Relaxed point defects in SrInLaO4 (Pnma)

Each is one defect in a periodic cell, named by the atoms that it adds and removes. Nearby atoms may have rearranged, and its site needn't be the most stable one. Unless it was free, the lattice is the bulk crystal's, which may come from another functional.

One interstitial La atom (In12La13O48Sr12, charge +2, atomic moments summing to 0.7 μB), loosely relaxed in r2SCAN:
85
Lattice="9.7999 0 0 0 10.3939 0 0 0 12.2183" pbc="T T T"
O 3.572 2.622 0.037
O 3.577 6.045 0.05
O 6.199 4.327 0.142
O 6.237 1.195 0.299
O 6.242 7.458 0.318
O 9.215 0.85 1.011
O 9.22 7.809 1.011
O 9.17 4.329 1.066
La 1.184 9.53 1.202
La 1.036 2.596 1.342
La 1.039 6.064 1.342
In 4.317 4.324 1.39
In 4.279 1.078 1.563
In 4.297 7.564 1.59
Sr 7.483 2.621 1.925
Sr 7.492 6.03 1.934
Sr 7.808 9.523 2.12
O 5.153 9.521 2.193
O 2.379 0.874 2.428
O 2.375 4.328 2.371
O 2.387 7.788 2.421
O 4.991 2.703 2.657
O 4.997 5.935 2.671
O 0.087 2.592 3.647
O 0.086 6.066 3.646
O 0.057 9.526 3.623
O 7.305 0.863 3.892
O 7.321 4.328 3.883
O 7.305 7.794 3.895
Sr 2.537 2.66 4.284
Sr 2.538 5.997 4.284
Sr 2.41 9.528 4.292
La 5.851 9.527 4.658
In 9.269 0.878 4.808
In 9.256 4.329 4.794
In 9.27 7.781 4.808
La 5.975 2.623 4.855
La 5.982 6.038 4.864
O 4.22 0.852 4.988
O 4.222 7.805 4.984
O 4.26 4.331 5.215
O 1.351 0.884 6.045
O 1.352 7.775 6.044
O 1.277 4.332 6.061
O 8.517 2.598 6.242
O 8.515 6.065 6.242
O 8.595 9.528 6.245
O 5.607 9.53 7.001
La 3.635 0.998 7.218
O 5.509 2.529 7.159
O 5.506 6.141 7.167
La 3.633 7.669 7.214
In 0.551 2.657 7.498
La 3.89 4.333 7.527
In 0.553 6.006 7.498
In 0.583 9.53 7.507
Sr 7.413 0.964 7.797
Sr 7.418 7.704 7.798
Sr 7.214 4.333 8.03
O 2.474 2.634 8.449
O 2.631 9.528 8.37
O 2.477 6.035 8.452
O 9.767 0.88 8.636
O 9.77 7.784 8.636
O 9.649 4.333 8.651
In 5.208 9.528 9.034
O 4.704 0.974 9.846
O 4.802 4.332 9.779
O 7.402 2.587 9.891
O 7.399 6.079 9.894
O 4.703 7.704 9.891
O 7.245 9.529 9.862
Sr 2.309 0.895 10.368
Sr 2.34 4.332 10.447
Sr 2.306 7.774 10.366
La 8.761 0.889 10.892
La 8.763 7.771 10.893
In 5.486 2.657 10.955
La 8.711 4.331 10.955
In 5.487 6 10.964
O 0.58 9.527 11.122
O 0.614 2.612 11.217
O 0.618 6.051 11.218
La 5.54 9.518 11.823
O 3.3 9.575 12.181

One interstitial In atom (In13La12O48Sr12, charge +3), loosely relaxed in r2SCAN:
85
Lattice="9.7999 0 0 0 10.3939 0 0 0 12.2183" pbc="T T T"
O 6.163 0.864 0.049
O 6.161 4.333 0.049
In 3.909 7.796 0.151
O 5.962 7.795 0.607
O 9.171 0.865 0.988
O 9.171 4.332 0.988
O 9.098 7.796 1.03
In 4.3 0.917 1.347
La 1.084 2.599 1.269
In 4.299 4.278 1.348
La 1 6.055 1.291
La 1 9.535 1.293
Sr 7.469 2.598 1.834
Sr 7.442 5.991 1.853
Sr 7.441 9.601 1.853
O 2.73 7.795 2.03
O 2.363 0.845 2.318
O 2.363 4.353 2.318
O 4.991 2.597 2.494
O 5.058 5.785 2.708
In 4.858 7.795 2.717
O 5.057 9.804 2.707
O 0.136 2.599 3.55
O 0.07 6.095 3.562
O 0.071 9.496 3.563
O 7.101 7.796 3.729
O 7.346 0.901 3.795
O 7.345 4.296 3.796
Sr 2.55 2.599 4.246
Sr 2.521 5.964 4.281
Sr 2.521 9.627 4.279
In 9.265 0.906 4.708
In 9.264 4.291 4.708
In 9.215 7.796 4.709
La 5.914 2.597 4.757
O 4.302 7.796 4.865
La 6.115 5.962 4.969
La 6.116 9.63 4.969
O 4.265 0.845 5.134
O 4.266 4.35 5.134
O 1.266 0.843 5.959
O 1.265 4.355 5.959
O 1.296 7.796 5.954
O 8.436 6.107 6.141
O 8.436 9.483 6.141
O 8.508 2.598 6.176
O 5.55 2.599 7.081
O 5.481 6.136 7.222
La 3.774 7.794 7.248
O 5.481 9.455 7.222
La 3.796 0.893 7.404
In 0.498 2.598 7.436
La 3.795 4.305 7.404
In 0.505 6.044 7.363
In 0.506 9.547 7.363
Sr 7.28 7.795 7.945
Sr 7.21 0.905 7.966
Sr 7.209 4.292 7.967
O 2.468 6.08 8.294
O 2.469 9.51 8.293
O 2.416 2.598 8.371
O 9.654 0.838 8.573
O 9.653 4.359 8.572
O 9.679 7.796 8.563
O 4.749 0.966 9.636
O 4.749 4.231 9.636
O 7.364 2.599 9.9
O 7.319 6.093 9.913
O 7.32 9.498 9.912
Sr 1.945 7.794 9.978
O 4.553 7.796 10.223
Sr 2.27 0.881 10.305
Sr 2.271 4.314 10.306
In 5.423 5.842 10.766
In 5.423 9.749 10.765
La 8.729 0.87 10.88
In 5.426 2.599 10.887
La 8.731 4.329 10.879
La 8.628 7.794 10.978
O 0.597 2.598 11.151
O 0.56 6.095 11.182
O 0.56 9.496 11.183
O 3.518 5.784 12.028
O 3.52 9.807 12.028
O 3.57 2.599 12.136

One interstitial In atom (In13La12O48Sr12, charge +1), loosely relaxed in r2SCAN:
85
Lattice="9.7999 0 0 0 10.3939 0 0 0 12.2183" pbc="T T T"
O 6.161 0.881 0.052
O 6.163 4.313 0.052
O 6.161 7.794 0.053
O 9.162 0.854 0.943
O 9.161 4.341 0.946
La 1.188 5.991 1.177
O 9.195 7.794 1.17
La 1.19 9.597 1.177
In 4.333 0.918 1.316
La 1.013 2.599 1.331
In 4.333 4.277 1.315
In 4.35 7.794 1.376
Sr 7.29 5.95 1.606
Sr 7.29 9.639 1.605
Sr 7.475 2.597 1.833
O 2.427 0.91 2.272
O 2.428 4.286 2.272
O 2.346 7.795 2.272
O 5.05 2.598 2.479
O 4.916 6.014 2.46
O 4.916 9.575 2.46
O 7.052 7.795 3.248
O 0.211 5.856 3.407
In 9.173 7.795 3.394
O 0.209 9.734 3.408
O 0.135 2.598 3.621
O 7.326 0.842 3.743
O 7.327 4.356 3.741
Sr 2.618 2.598 4.242
Sr 2.574 6.046 4.224
Sr 2.573 9.548 4.228
La 5.984 6.083 4.707
La 5.984 9.507 4.706
In 9.268 0.894 4.763
La 6.017 2.602 4.774
In 9.269 4.303 4.763
O 4.336 0.858 5.038
O 4.332 4.342 5.038
O 4.293 7.794 4.989
O 1.407 0.891 6.041
O 1.404 4.317 6.044
In 9.154 7.796 5.968
O 1.545 7.832 6.13
O 8.559 2.597 6.189
O 8.604 5.677 6.384
O 8.608 9.912 6.382
O 5.57 2.598 7.104
O 5.531 6.076 7.069
O 5.534 9.514 7.068
La 3.752 7.798 7.294
La 3.901 0.861 7.38
In 0.631 2.595 7.412
La 3.897 4.334 7.378
In 0.66 5.849 7.6
In 0.678 9.732 7.587
Sr 7.265 0.887 7.958
Sr 7.26 4.305 7.961
Sr 6.929 7.794 8.202
O 9.51 7.791 8.25
O 2.567 2.598 8.405
O 2.544 6.051 8.492
O 2.554 9.542 8.502
O 9.792 0.976 8.71
O 9.785 4.208 8.714
O 4.819 0.864 9.684
O 4.819 4.332 9.682
O 4.837 7.794 9.673
O 7.395 2.597 9.901
O 7.407 6.068 9.971
O 7.407 9.52 9.973
Sr 2.371 0.907 10.349
Sr 2.37 4.286 10.349
Sr 2.455 7.793 10.386
In 5.459 2.597 10.833
La 8.765 0.895 10.878
La 8.761 4.299 10.884
In 5.423 6.044 10.853
La 8.767 7.793 10.92
In 5.421 9.545 10.852
O 0.626 6.123 11.097
O 0.626 9.462 11.099
O 0.683 2.598 11.23
O 3.622 2.599 12.091
O 3.569 6.067 12.09
O 3.568 9.522 12.09

One interstitial In atom (In13La12O48Sr12, charge +2, atomic moments summing to 0.8 μB), loosely relaxed in r2SCAN:
85
Lattice="9.7999 0 0 0 10.3939 0 0 0 12.2183" pbc="T T T"
O 6.176 0.872 0.066
O 6.177 4.325 0.066
O 6.172 7.794 0.076
O 9.179 0.839 0.952
O 9.178 4.358 0.956
La 1.216 5.976 1.144
O 9.205 7.794 1.147
La 1.217 9.613 1.144
In 4.349 0.918 1.327
La 1.026 2.598 1.322
In 4.349 4.279 1.327
In 4.336 7.795 1.364
Sr 7.304 5.96 1.641
Sr 7.305 9.631 1.64
Sr 7.486 2.598 1.838
O 2.436 0.906 2.274
O 2.435 4.292 2.274
O 2.316 7.795 2.271
O 5.058 2.598 2.488
O 4.931 6.037 2.473
O 4.932 9.553 2.471
In 9.301 7.796 3.308
O 0.226 5.872 3.445
O 7.202 7.795 3.446
O 0.223 9.72 3.44
O 0.134 2.599 3.605
O 7.326 0.842 3.743
O 7.327 4.356 3.743
Sr 2.61 2.599 4.243
Sr 2.594 6.042 4.214
Sr 2.592 9.551 4.217
In 9.255 0.902 4.747
In 9.255 4.293 4.749
La 5.967 6.071 4.732
La 5.966 9.519 4.73
La 6.011 2.599 4.783
O 4.295 7.794 4.996
O 4.319 0.865 5.05
O 4.316 4.333 5.05
O 1.346 0.876 6.037
O 1.343 4.333 6.043
In 9.196 7.793 5.962
O 1.529 7.833 6.057
O 8.538 2.596 6.176
O 8.538 5.791 6.31
O 8.54 9.795 6.305
O 5.569 2.598 7.114
O 5.519 6.077 7.08
O 5.521 9.513 7.079
La 3.753 7.798 7.289
La 3.899 0.871 7.391
In 0.604 2.593 7.41
La 3.896 4.326 7.389
In 0.654 5.844 7.602
In 0.672 9.733 7.584
Sr 7.251 0.879 7.961
Sr 7.245 4.311 7.964
Sr 6.919 7.794 8.208
O 9.519 7.791 8.222
O 2.536 2.598 8.399
O 2.537 6.053 8.478
O 2.546 9.539 8.486
O 9.737 0.96 8.673
O 9.729 4.219 8.68
O 4.821 0.861 9.69
O 4.82 4.336 9.689
O 4.84 7.794 9.682
O 7.392 2.596 9.9
O 7.409 6.073 9.966
O 7.409 9.514 9.968
Sr 2.377 0.909 10.349
Sr 2.376 4.284 10.35
Sr 2.463 7.794 10.377
In 5.461 2.597 10.837
La 8.752 0.891 10.883
La 8.747 4.304 10.889
In 5.43 6.046 10.864
La 8.767 7.793 10.917
In 5.43 9.544 10.864
O 0.634 6.119 11.08
O 0.634 9.466 11.082
O 0.673 2.598 11.219
O 3.629 2.599 12.097
O 3.568 6.071 12.103
O 3.568 9.518 12.103

O in place of one Sr atom (In12La12O49Sr11, charge -2), loosely relaxed in r2SCAN:
84
Lattice="9.7999 0 0 0 10.3939 0 0 0 12.2183" pbc="T T T"
O 3.444 2.64 0.02
O 3.533 9.456 0.002
O 6.134 4.295 0.141
O 6.098 0.873 0.194
O 6.15 7.744 0.164
O 9.129 0.854 0.877
O 9.164 4.338 0.977
O 9.17 7.76 1.002
La 1.041 2.556 1.243
La 1.083 6.049 1.314
La 1.027 9.54 1.262
In 4.296 0.826 1.421
In 4.292 4.34 1.419
In 4.309 7.776 1.403
Sr 7.46 2.564 1.782
Sr 7.424 6.05 1.83
Sr 7.448 9.533 1.798
O 2.353 4.308 2.347
O 2.367 7.801 2.335
O 2.38 0.849 2.355
O 4.972 2.586 2.512
O 4.971 6.055 2.536
O 4.995 9.507 2.546
O 0.103 2.587 3.501
O 0.098 9.52 3.511
O 0.107 6.053 3.572
O 7.305 0.857 3.731
O 7.306 4.34 3.722
O 7.306 7.77 3.733
Sr 2.57 6.079 4.246
Sr 2.54 2.562 4.308
Sr 2.573 9.56 4.31
In 9.214 0.858 4.71
La 5.959 2.605 4.743
In 9.264 4.313 4.694
In 9.262 7.791 4.701
La 6.001 6.058 4.834
La 6.02 9.52 4.826
O 4.248 4.383 4.995
O 4.291 7.78 5.049
O 4.361 0.843 5.19
O 1.22 0.856 5.875
O 1.357 4.351 5.969
O 1.357 7.769 5.962
O 8.604 2.702 6.052
O 8.587 9.397 6.072
O 8.528 6.047 6.155
O 5.489 2.856 6.972
O 5.56 6.063 7.14
O 5.584 9.35 7.115
La 3.781 4.359 7.321
In 0.618 9.531 7.348
In 0.592 2.528 7.366
In 0.541 6.049 7.412
La 3.829 7.799 7.373
La 4.525 0.912 7.723
Sr 7.292 4.172 7.902
Sr 7.285 7.883 7.981
O 2.603 2.539 8.27
O 2.619 9.574 8.281
O 2.454 6.071 8.422
O 0.174 0.814 8.599
O 9.747 4.271 8.582
O 9.745 7.807 8.577
O 7.255 1.857 8.908
O 4.71 4.284 9.778
O 4.742 7.783 9.776
O 7.377 6.025 9.935
O 4.635 0.846 10.033
O 7.198 2.757 10.104
O 7.329 9.368 10.125
Sr 2.198 0.836 10.17
Sr 2.318 4.296 10.289
Sr 2.33 7.79 10.319
La 8.686 0.818 10.532
La 8.821 4.36 10.888
In 5.42 6.03 10.868
La 8.758 7.756 10.91
In 5.398 9.469 11.003
O 0.601 2.61 11.104
In 5.262 2.608 11.064
O 0.61 9.478 11.123
O 0.689 6.03 11.177
O 3.568 6.038 12.167

O in place of one Sr atom (In12La12O49Sr11, charge -4), loosely relaxed in r2SCAN:
84
Lattice="9.7999 0 0 0 10.3939 0 0 0 12.2183" pbc="T T T"
O 3.465 9.344 0.048
O 6.056 0.632 0.209
O 6.141 7.769 0.2
O 6.086 4.652 0.315
O 9.171 0.823 0.931
O 9.241 4.401 0.99
O 9.171 7.782 0.997
La 1.005 2.559 1.215
La 1.039 9.542 1.208
La 1.11 6.07 1.272
In 4.282 0.833 1.367
In 4.299 4.353 1.397
In 4.29 7.785 1.444
Sr 7.415 2.62 1.583
Sr 7.436 6.087 1.826
Sr 7.439 9.55 1.792
O 2.384 0.872 2.322
O 2.36 4.293 2.305
O 2.342 7.814 2.382
O 4.982 2.577 2.489
O 4.892 6.099 2.612
O 4.952 9.524 2.586
O 0.135 2.605 3.496
O 0.12 9.521 3.503
O 0.113 6.061 3.559
O 7.311 0.839 3.707
O 7.307 4.377 3.686
O 7.298 7.782 3.738
Sr 2.572 6.091 4.218
Sr 2.579 2.56 4.262
Sr 2.589 9.573 4.29
In 9.217 0.87 4.653
La 5.995 2.61 4.657
In 9.252 4.321 4.664
In 9.265 7.798 4.68
La 5.983 6.059 4.828
La 6.003 9.521 4.827
O 4.221 4.395 4.94
O 4.273 7.793 5.068
O 4.401 0.847 5.175
O 1.206 0.869 5.832
O 1.358 4.346 5.932
O 1.35 7.76 5.943
O 8.582 2.703 6.001
O 8.585 9.405 6.037
O 8.529 6.067 6.116
O 5.497 2.93 6.845
O 5.532 6.049 7.121
O 5.614 9.317 7.128
In 0.615 2.548 7.287
La 3.742 4.35 7.253
In 0.582 9.534 7.315
In 0.527 6.043 7.394
La 3.811 7.824 7.375
La 4.846 0.976 7.863
Sr 7.184 4.075 8.006
Sr 7.256 7.784 7.982
O 2.633 2.541 8.241
O 2.531 9.526 8.269
O 2.45 6.046 8.396
O 0.053 0.872 8.497
O 9.691 4.243 8.483
O 9.705 7.796 8.537
O 6.735 1.861 9.082
O 4.884 4.24 9.744
O 4.744 7.708 9.783
O 7.399 6.022 9.918
O 4.467 0.679 10.11
Sr 2.093 0.84 10.059
O 7.275 9.32 10.074
Sr 2.335 7.795 10.319
La 8.473 0.894 10.413
Sr 2.504 4.297 10.366
La 8.918 4.371 10.835
In 5.496 2.457 10.877
In 5.47 6.007 10.941
La 8.768 7.781 10.908
In 5.36 9.381 11.044
O 0.743 2.662 11.079
O 0.586 9.473 11.074
O 0.743 6.088 11.156
O 7.526 2.728 11.417
O 3.669 2.655 12.17
O 3.515 6.052 12.155

O in place of one Sr atom (In12La12O49Sr11, charge -1, atomic moments summing to 0.9 μB), loosely relaxed in r2SCAN:
84
Lattice="9.7999 0 0 0 10.3939 0 0 0 12.2183" pbc="T T T"
O 6.127 0.904 0.138
O 6.167 4.234 0.082
O 6.156 7.736 0.136
O 9.128 0.839 0.908
O 9.168 4.333 0.986
O 9.176 7.758 1.006
La 1.056 2.557 1.266
La 1.086 6.044 1.314
La 1.047 9.524 1.285
In 4.312 0.831 1.414
In 4.313 4.319 1.4
In 4.327 7.77 1.384
Sr 7.461 2.573 1.816
Sr 7.441 6.046 1.837
Sr 7.452 9.511 1.823
O 2.373 4.306 2.338
O 2.387 7.788 2.322
O 2.391 0.844 2.354
O 4.996 2.581 2.519
O 4.991 6.036 2.509
O 5.012 9.51 2.525
O 0.124 2.585 3.51
O 0.114 9.517 3.533
O 0.112 6.057 3.579
O 7.308 4.338 3.744
O 7.307 7.774 3.743
O 7.312 0.856 3.756
Sr 2.564 2.569 4.303
Sr 2.571 6.06 4.258
Sr 2.568 9.543 4.307
In 9.229 0.863 4.722
In 9.278 4.317 4.7
In 9.257 7.791 4.724
La 6 2.607 4.806
La 5.986 6.068 4.817
La 6.012 9.514 4.834
O 4.277 4.353 5.037
O 4.278 7.778 5.044
O 4.336 0.861 5.165
O 1.215 0.856 5.936
O 8.607 2.722 6.035
O 1.36 4.356 5.982
O 1.35 7.774 5.984
O 8.57 9.395 6.082
O 8.527 6.051 6.169
O 5.51 2.789 7.071
O 5.553 6.08 7.136
O 5.516 9.379 7.108
In 0.566 2.565 7.374
La 3.802 4.356 7.354
In 0.55 6.066 7.418
La 3.806 7.78 7.364
In 0.569 9.54 7.374
La 4.293 0.879 7.62
Sr 7.31 4.316 7.831
Sr 7.255 7.949 7.984
O 2.544 2.557 8.316
O 2.538 9.569 8.33
O 2.461 6.06 8.435
O 0.047 0.857 8.627
O 9.721 4.299 8.593
O 9.716 7.81 8.594
O 7.457 1.888 8.747
O 4.732 4.269 9.775
O 4.737 7.784 9.753
O 4.697 0.863 9.937
O 7.243 2.717 9.865
O 7.373 6.012 9.92
O 7.342 9.386 10.131
Sr 2.218 0.852 10.234
Sr 2.322 4.299 10.303
Sr 2.316 7.788 10.325
La 8.686 0.778 10.719
La 8.811 4.348 10.897
In 5.42 6.034 10.853
La 8.741 7.724 10.919
In 5.272 2.591 11.037
In 5.393 9.476 10.962
O 0.579 2.593 11.128
O 0.588 9.502 11.142
O 0.666 6.011 11.178
O 3.583 6.02 12.149
O 3.458 2.609 12.211
O 3.551 9.477 12.188

O in place of one Sr atom (In12La12O49Sr11, charge -3, atomic moments summing to 0.9 μB), loosely relaxed in r2SCAN:
84
Lattice="9.7999 0 0 0 10.3939 0 0 0 12.2183" pbc="T T T"
O 6.011 4.561 0.152
O 6.117 7.735 0.151
O 6.025 0.535 0.28
O 9.184 0.772 0.93
O 9.176 4.355 0.971
O 9.139 7.744 0.978
La 0.998 2.549 1.213
La 1.059 6.033 1.246
La 1.037 9.503 1.219
In 4.28 0.818 1.393
In 4.277 4.323 1.374
In 4.268 7.767 1.375
Sr 7.447 2.537 1.736
Sr 7.392 6.029 1.78
Sr 7.422 9.484 1.785
O 2.37 0.854 2.319
O 2.351 4.28 2.305
O 2.34 7.773 2.343
O 4.991 2.576 2.51
O 4.909 6.057 2.552
O 4.904 9.466 2.601
O 0.102 2.571 3.489
O 0.122 9.498 3.523
O 0.117 6.047 3.563
O 7.303 0.827 3.736
O 7.3 4.34 3.72
O 7.298 7.763 3.73
Sr 2.575 6.048 4.208
Sr 2.566 2.556 4.262
Sr 2.579 9.528 4.263
In 9.223 0.839 4.682
In 9.273 4.309 4.659
In 9.263 7.779 4.687
La 6.003 2.596 4.76
La 5.973 6.062 4.777
La 5.99 9.498 4.8
O 4.275 4.339 5.012
O 4.265 7.76 5.051
O 4.339 0.859 5.161
O 1.224 0.855 5.865
O 1.368 4.336 5.919
O 8.591 2.711 6.016
O 1.36 7.758 5.955
O 8.536 6.056 6.129
O 8.581 9.389 6.052
O 5.55 2.787 7.024
O 5.561 6.078 7.096
O 5.546 9.368 7.082
In 0.59 2.554 7.33
La 3.82 4.337 7.331
In 0.593 9.548 7.339
In 0.568 6.064 7.376
La 3.815 7.786 7.354
La 4.374 0.885 7.638
Sr 7.315 4.32 7.782
Sr 7.271 7.923 7.95
O 2.586 2.543 8.266
O 2.583 9.58 8.271
O 2.48 6.051 8.388
O 0.088 0.856 8.537
O 9.755 4.302 8.494
O 9.734 7.811 8.537
O 7.304 2.603 9.493
O 4.756 4.317 9.727
O 4.738 7.793 9.744
O 4.735 0.867 9.948
O 7.368 6.037 9.869
O 7.323 9.366 10.047
Sr 2.243 0.837 10.211
Sr 2.36 4.308 10.316
Sr 2.319 7.78 10.314
La 8.66 0.812 10.56
La 8.776 4.283 10.787
In 5.467 2.646 10.922
In 5.413 6.064 10.872
La 8.75 7.722 10.88
In 5.396 9.468 10.998
O 0.694 2.592 11.081
O 0.667 6.037 11.127
O 0.608 9.46 11.087
O 7.499 2.53 11.576
O 3.472 6.088 12.129
O 3.607 2.619 12.159
O 3.457 9.42 12.165

O in place of one Sr atom (In12La12O49Sr11, charge +1, atomic moments summing to 0.9 μB), loosely relaxed in r2SCAN:
84
Lattice="9.7999 0 0 0 10.3939 0 0 0 12.2183" pbc="T T T"
O 6.128 7.782 0.147
O 6.18 0.871 0.201
O 6.128 4.347 0.169
O 9.111 0.874 1.024
O 9.168 4.332 1.027
O 9.169 7.789 0.979
La 1.058 9.535 1.235
La 1.021 2.585 1.277
La 1.111 6.075 1.25
In 4.312 0.861 1.392
In 4.299 4.34 1.4
In 4.327 7.788 1.398
Sr 7.407 2.605 1.847
Sr 7.406 6.068 1.801
Sr 7.411 9.512 1.822
O 2.363 0.881 2.328
O 2.349 4.304 2.327
O 2.399 7.81 2.296
O 4.949 2.591 2.552
O 4.969 6.052 2.559
O 4.968 9.539 2.561
O 0.188 6.134 3.502
O 0.198 9.478 3.502
O 0.056 2.588 3.7
O 7.309 7.772 3.747
O 7.318 0.866 3.81
O 7.33 4.294 3.824
Sr 2.639 6.088 4.188
Sr 2.659 9.528 4.205
Sr 2.568 2.576 4.253
In 9.27 0.716 4.622
In 9.322 4.47 4.567
In 9.276 7.778 4.661
La 5.883 2.582 4.79
La 6.004 9.512 4.84
La 6.007 6.058 4.851
O 4.245 4.359 5.073
O 4.301 7.774 5.067
O 4.283 0.858 5.186
O 1.285 4.279 5.93
O 1.124 0.908 6.027
O 1.374 7.749 5.954
O 8.612 9.369 6.04
O 8.576 5.975 6.087
O 8.379 2.174 6.601
O 5.537 2.774 7.089
O 5.525 9.379 7.106
O 5.556 6.091 7.17
In 0.796 2.697 7.339
In 0.628 9.393 7.255
La 3.853 4.374 7.401
In 0.506 6.047 7.435
La 3.801 7.797 7.372
O 8.101 1.281 7.62
La 4.322 0.873 7.67
Sr 7.219 7.958 8.036
Sr 7.15 4.28 8.121
O 9.258 1.002 8.326
O 2.447 9.631 8.34
O 2.568 2.539 8.428
O 2.428 6.047 8.4
O 9.673 4.246 8.509
O 9.697 7.81 8.549
O 4.781 4.339 9.735
O 4.72 7.814 9.737
O 4.735 0.877 9.961
O 7.367 6.071 9.954
O 7.352 2.711 10.13
O 7.344 9.439 10.103
Sr 2.312 7.82 10.321
Sr 2.326 0.867 10.412
Sr 2.375 4.317 10.382
La 8.497 0.865 10.934
La 8.791 4.348 10.916
In 5.414 6.081 10.889
La 8.769 7.782 10.895
In 5.41 2.653 10.996
In 5.396 9.485 10.968
O 0.594 2.551 11.148
O 0.684 6.056 11.147
O 0.571 9.594 11.101
O 3.565 6.054 12.15
O 3.53 2.622 12.185
O 3.53 9.53 12.182

O in place of one La atom (In12La11O49Sr12, charge +1, atomic moments summing to 1.7 μB), loosely relaxed in r2SCAN:
84
Lattice="9.7999 0 0 0 10.3939 0 0 0 12.2183" pbc="T T T"
O 6.218 4.346 0.151
O 6.211 7.752 0.151
O 9.142 0.861 0.994
O 9.193 4.323 1.013
O 9.192 7.789 0.988
La 1.097 9.539 1.249
In 4.326 0.861 1.307
La 1.09 2.576 1.306
La 1.059 6.063 1.336
In 4.352 4.319 1.417
In 4.343 7.755 1.408
Sr 7.522 2.608 1.86
Sr 7.456 6.052 1.855
Sr 7.529 9.495 1.865
O 2.413 0.858 2.324
O 2.411 4.307 2.345
O 2.404 7.81 2.32
O 5.045 9.539 2.429
O 5.07 2.544 2.514
O 4.996 6.036 2.555
O 0.051 9.508 3.517
O 0.018 2.615 3.58
O 0.089 6.051 3.59
O 7.271 0.872 3.767
O 7.254 4.311 3.788
O 7.297 7.745 3.771
Sr 2.546 6.058 4.292
Sr 2.464 9.511 4.319
Sr 2.451 2.585 4.362
In 9.196 0.836 4.697
In 9.23 7.785 4.733
La 5.977 2.593 4.764
In 9.194 4.349 4.752
La 5.983 9.464 4.762
O 4.219 0.844 4.895
La 5.929 6.049 4.852
O 4.284 4.228 5.148
O 4.236 7.794 5.067
O 1.14 0.918 5.943
O 1.251 4.319 5.982
O 1.267 7.789 5.96
O 8.531 9.502 6.141
O 8.304 2.623 6.23
O 8.473 6.039 6.179
O 5.729 9.375 7.019
O 5.511 5.99 7.149
O 5.436 2.37 7.396
In 0.47 2.577 7.388
In 0.557 6.076 7.43
La 3.879 8.022 7.438
In 0.564 9.519 7.409
La 3.73 4.369 7.46
Sr 7.256 0.686 7.908
Sr 7.255 7.688 7.944
O 4.484 1.5 8.029
Sr 7.221 4.313 8.023
O 2.502 6.111 8.366
O 2.395 9.43 8.441
O 2.316 2.78 8.485
O 9.679 0.853 8.585
O 9.666 4.335 8.571
O 9.655 7.774 8.583
O 4.885 1.167 9.347
O 4.808 4.334 9.724
O 4.82 7.8 9.745
O 7.405 2.62 9.939
O 7.399 6.035 9.944
O 7.351 9.514 9.926
Sr 2.316 0.853 10.01
Sr 2.358 7.788 10.345
Sr 2.399 4.342 10.469
La 8.768 0.866 10.877
La 8.814 4.331 10.903
In 5.469 6.059 10.898
La 8.791 7.797 10.872
In 5.534 2.736 10.98
In 5.525 9.376 11.014
O 0.675 2.584 11.194
O 0.678 6.061 11.198
O 0.65 9.536 11.15
O 6.102 0.861 12.128
O 3.661 2.627 12.143
O 3.628 9.553 12.063
O 3.64 6.058 12.165

O in place of one La atom (In12La11O49Sr12, charge -1), loosely relaxed in r2SCAN:
84
Lattice="9.7999 0 0 0 10.3939 0 0 0 12.2183" pbc="T T T"
O 3.628 2.629 0.009
O 3.63 9.479 0.045
O 6.205 4.325 0.131
O 6.224 0.863 0.232
O 6.206 7.798 0.186
O 9.236 0.868 0.99
O 9.21 4.331 0.998
O 9.216 7.804 1.012
La 1.136 2.591 1.291
La 1.084 6.061 1.321
La 1.142 9.539 1.274
In 4.356 0.86 1.401
In 4.348 4.335 1.394
In 4.359 7.817 1.445
Sr 7.521 2.595 1.756
Sr 7.458 6.079 1.838
Sr 7.498 9.542 1.838
O 2.44 0.881 2.416
O 2.412 4.326 2.366
O 2.409 7.799 2.372
O 5.062 2.597 2.542
O 4.998 6.063 2.544
O 5.014 9.57 2.621
O 0.112 9.525 3.541
O 0.059 2.631 3.575
O 0.109 6.068 3.582
O 7.301 4.401 3.722
O 7.305 0.884 3.752
O 7.3 7.792 3.77
Sr 2.563 6.081 4.303
Sr 2.471 2.627 4.385
Sr 2.513 9.539 4.368
In 9.219 0.86 4.703
La 6.077 2.693 4.651
In 9.217 4.369 4.748
In 9.25 7.797 4.723
La 5.927 6.094 4.863
La 6.076 9.499 4.855
O 4.29 4.29 5.089
O 4.267 7.827 5.086
O 4.266 0.976 5.257
O 1.139 0.92 5.939
O 1.275 4.352 5.978
O 1.28 7.79 5.957
O 8.518 9.48 6.093
O 8.343 2.729 6.155
O 8.474 6.077 6.155
O 4.124 1.546 6.611
O 5.38 2.27 6.975
O 5.741 9.281 7.08
O 5.517 5.962 7.153
In 0.448 2.59 7.421
La 3.716 4.242 7.42
In 0.555 6.066 7.429
In 0.511 9.535 7.401
La 3.883 7.962 7.461
Sr 7.159 4.265 8.015
Sr 7.28 7.643 7.971
Sr 6.878 0.693 8.182
O 2.501 6.053 8.361
O 2.37 9.412 8.382
O 9.564 0.853 8.53
O 2.292 2.783 8.453
O 9.555 4.367 8.544
O 9.662 7.765 8.591
O 4.814 4.25 9.714
O 4.789 7.783 9.804
O 4.922 0.816 9.882
Sr 2.494 0.873 9.889
O 7.396 2.59 9.962
O 7.372 6.028 9.968
O 7.414 9.476 10.029
Sr 2.335 7.781 10.334
Sr 2.39 4.324 10.418
La 8.881 0.855 10.842
La 8.792 4.326 10.892
In 5.436 6.025 10.904
La 8.774 7.78 10.919
In 5.475 2.563 10.973
In 5.473 9.483 11.009
O 0.69 2.603 11.172
O 0.675 6.05 11.188
O 0.69 9.514 11.157
O 3.616 6.027 12.168
